Relaxed structures: Fm-3m Pd(110) on P6/mmm ZrB2(10-11)

4 cells of Pd(110) on 3 of ZrB2(10-11), with [1-1-2] along [2-1-1-3]; the film is strained by −0.4% and −0.5% in the plane and +0.8% along its normal. The learned potential PET-MAD placed the film on the substrate, for up to three pairs of terminations. DFT then relaxed up to 6 Å on each side of the interface, with the rest of the substrate held and the rest of the film rigid, and the same atoms of each slab alone.

The interface (B36Pd36Zr18), relaxed in r2SCAN+rVV10:
90
Lattice="1.5823 4.4825 0 -7.9114 4.4825 0 0 0 38.4" pbc="T T F"
B -3.163 2.47 7.194
B 0.002 2.47 7.194
B -4.745 6.952 7.194
Zr -6.329 5.054 7.441
Zr -3.164 5.054 7.441
Zr 0 5.054 7.441
B -4.745 3.08 7.671
B -1.581 3.08 7.671
B -6.327 7.563 7.671
B -4.746 4.227 9.22
B -1.582 4.227 9.22
B -6.329 8.71 9.22
Zr -3.165 2.265 9.616
Zr 0 2.265 9.616
Zr -4.747 6.747 9.616
B -6.329 4.79 9.925
B -3.165 4.79 9.925
B 0 4.79 9.925
B -1.582 1.422 11.395
B -6.329 5.905 11.395
B -3.164 5.905 11.395
Zr -4.747 3.949 11.75
Zr -1.582 3.949 11.75
Zr -6.329 8.432 11.75
B -3.165 1.976 12.107
B 0 1.976 12.107
B -4.747 6.459 12.107
B -3.165 3.093 13.553
B 0 3.093 13.553
B -4.747 7.576 13.553
Zr -1.579 1.125 13.909
Zr -6.33 5.609 13.924
Zr -3.166 5.61 13.908
B -4.751 3.657 14.27
B -1.581 3.653 14.265
B -6.325 8.135 14.277
B -4.745 4.774 15.742
B -1.58 4.775 15.712
B 0.002 0.284 15.752
Zr -3.165 2.814 16.063
Zr 0.003 2.818 16.078
Zr -4.743 7.307 16.097
B -3.165 5.339 16.431
B 0.01 5.326 16.434
B -6.329 5.331 16.474
B -1.583 1.991 17.831
B -6.331 6.505 17.848
B -3.151 6.493 17.884
Zr -1.578 4.524 18.205
Zr -4.703 4.569 18.302
Zr 1.548 4.487 18.387
B -3.139 2.536 18.478
B -0.055 2.54 18.515
B -4.742 7.074 18.529
Pd -6.564 6.256 20.03
Pd -2.484 6.068 20.183
Pd -5.812 3.585 20.401
Pd -0.613 3.64 20.389
Pd -3.132 3.742 21.494
Pd -1.586 1.507 21.553
Pd -4.715 5.845 21.795
Pd -6.329 8.358 21.795
Pd -2.329 5.982 23
Pd -7.102 6.051 23.03
Pd -5.527 3.684 23.091
Pd -0.804 3.759 23.051
Pd -1.563 1.51 24.41
Pd -3.151 3.744 24.393
Pd -4.729 5.971 24.471
Pd -6.317 8.242 24.477
Pd -5.521 3.747 25.831
Pd -0.774 3.747 25.831
Pd -7.103 5.988 25.831
Pd -2.356 5.988 25.831
Pd -1.565 1.507 27.187
Pd -3.147 3.748 27.187
Pd -4.729 5.989 27.187
Pd -6.311 8.231 27.187
Pd -5.519 3.748 28.568
Pd -0.772 3.748 28.568
Pd -7.101 5.989 28.568
Pd -2.355 5.989 28.568
Pd -1.561 1.506 29.985
Pd -3.144 3.747 29.985
Pd -4.726 5.988 29.985
Pd -6.308 8.229 29.985
Pd -5.517 3.747 31.267
Pd -0.77 3.747 31.267
Pd -7.099 5.988 31.267
Pd -2.352 5.988 31.267

The strained slab of Fm-3m Pd(110) alone (Pd36), relaxed in r2SCAN+rVV10:
36
Lattice="1.5823 4.4825 0 -7.9114 4.4825 0 0 0 24" pbc="T T F"
Pd -5.492 3.732 6.556
Pd -0.745 3.732 6.556
Pd -7.074 5.973 6.556
Pd -2.327 5.973 6.556
Pd -1.536 1.49 7.82
Pd -3.118 3.731 7.82
Pd -4.701 5.973 7.82
Pd -6.283 8.214 7.82
Pd -5.492 3.731 9.251
Pd -0.745 3.731 9.251
Pd -7.075 5.972 9.251
Pd -2.328 5.972 9.251
Pd -1.537 1.49 10.62
Pd -3.119 3.731 10.62
Pd -4.701 5.972 10.62
Pd -6.284 8.213 10.62
Pd -5.492 3.731 12.006
Pd -0.746 3.731 12.006
Pd -7.075 5.972 12.006
Pd -2.328 5.972 12.006
Pd -1.536 1.491 13.361
Pd -3.118 3.732 13.361
Pd -4.701 5.973 13.361
Pd -6.283 8.215 13.361
Pd -5.491 3.732 14.743
Pd -0.744 3.732 14.743
Pd -7.073 5.973 14.743
Pd -2.326 5.973 14.743
Pd -1.533 1.49 16.16
Pd -3.115 3.731 16.16
Pd -4.698 5.972 16.16
Pd -6.28 8.213 16.16
Pd -5.488 3.731 17.442
Pd -0.741 3.731 17.442
Pd -7.071 5.972 17.442
Pd -2.324 5.972 17.442
